Relaxed structures: P42/mnm TiO2(110) on P42/mnm GeO2(110)

1 cell of TiO2(110) on 1 of GeO2(110), with [001] along [001]; the film is strained by −2.8% and −4.1% in the plane and +1.1% along its normal. The learned potential PET-MAD placed the film on the substrate, for up to three pairs of terminations. DFT then relaxed up to 6 Å on each side of the interface, with the rest of the substrate held and the rest of the film rigid, and the same atoms of each slab alone.

The interface (12 Ge, 48 O and 12 Ti atoms), relaxed in r2SCAN+rVV10:
72
Lattice="2.8753 0 0 0 6.2219 0 0 0 51.2" pbc="T T F"
O 2.872 0.003 6.712
O 1.437 1.957 7.81
O 1.436 4.259 7.801
Ge 1.435 6.22 7.787
Ge 2.874 3.109 8.097
O 0 6.217 9.152
O 2.875 3.111 9.894
Ge 2.875 6.221 11.025
O 1.437 1.223 11.078
Ge 1.437 3.11 11.133
O 1.438 4.997 11.083
O 0 3.111 12.29
O 0 0 12.981
Ge 1.438 0 14.191
O 1.438 1.901 14.191
Ge 0 3.111 14.191
O 1.438 4.321 14.191
O 0 0 15.401
O 0 3.111 16.092
Ge 0 0 17.302
O 1.438 1.21 17.302
Ge 1.438 3.111 17.302
O 1.438 5.012 17.302
O 0 3.111 18.512
O 0 0 19.203
Ge 1.437 0 20.41
O 1.438 1.901 20.41
Ge 0 3.111 20.41
O 1.438 4.32 20.407
O 2.875 0.002 21.617
O 0 3.112 22.309
Ge 2.875 0.001 23.518
O 1.437 1.213 23.513
Ge 1.438 3.112 23.517
O 1.437 5.011 23.516
O 0.001 3.111 24.735
O 2.874 0.004 25.417
Ti 1.408 0.003 26.714
O 1.441 1.892 26.719
Ti 0.001 3.114 26.718
O 1.441 4.337 26.714
O 2.873 0.002 28.009
O 2.873 3.118 28.696
Ti 0.001 0.005 29.99
O 1.44 1.229 29.991
Ti 1.401 3.117 29.994
O 1.44 5.004 29.993
O 2.872 3.117 31.29
O 2.872 0.005 31.973
Ti 1.435 0.005 33.271
O 1.434 1.894 33.271
Ti 2.872 3.116 33.27
O 1.435 4.339 33.272
O 2.872 0.006 34.57
O 2.872 3.116 35.252
Ti 2.872 0.005 36.55
O 1.435 1.228 36.552
Ti 1.435 3.116 36.551
O 1.434 5.005 36.551
O 2.872 3.117 37.85
O 2.872 0.005 38.532
Ti 1.435 0.003 39.718
O 1.433 1.87 39.882
O 1.433 4.359 39.881
Ti 2.871 3.114 40.036
O 2.871 0.004 41.106
O 2.871 3.119 41.885
Ti 2.875 0.004 42.889
O 1.439 1.183 43.278
O 1.438 5.049 43.285
Ti 1.453 3.117 43.404
O 0.007 3.114 44.5

The strained slab of P42/mnm TiO2(110) alone (24 O and 12 Ti atoms), relaxed in r2SCAN+rVV10:
36
Lattice="2.8753 0 0 0 6.2219 0 0 0 33.6" pbc="T T F"
O 2.866 6.209 7.215
Ti 1.429 0.043 8.309
O 1.428 1.987 8.319
O 1.428 4.335 8.501
Ti 2.867 3.134 8.798
O 2.866 0.098 9.832
O 2.867 3.075 10.588
Ti 2.867 0.016 11.683
O 1.429 4.982 11.796
O 1.429 1.247 11.876
Ti 1.429 3.116 11.978
O 2.867 3.122 13.173
O 2.867 0.011 13.855
Ti 1.429 0.011 15.153
O 1.428 1.899 15.153
Ti 2.866 3.121 15.153
O 1.429 4.344 15.154
O 2.867 0.011 16.452
O 2.867 3.122 17.135
Ti 2.866 0.01 18.433
O 1.429 1.233 18.434
Ti 1.429 3.122 18.433
O 1.428 5.01 18.433
O 2.867 3.122 19.732
O 2.867 0.011 20.415
Ti 1.43 0.009 21.6
O 1.427 1.876 21.764
O 1.427 4.365 21.763
Ti 2.866 3.12 21.919
O 2.865 0.009 22.988
O 2.865 3.124 23.767
Ti 2.869 0.01 24.772
O 1.433 1.188 25.16
O 1.432 5.054 25.167
Ti 1.448 3.122 25.286
O 0.002 3.12 26.383
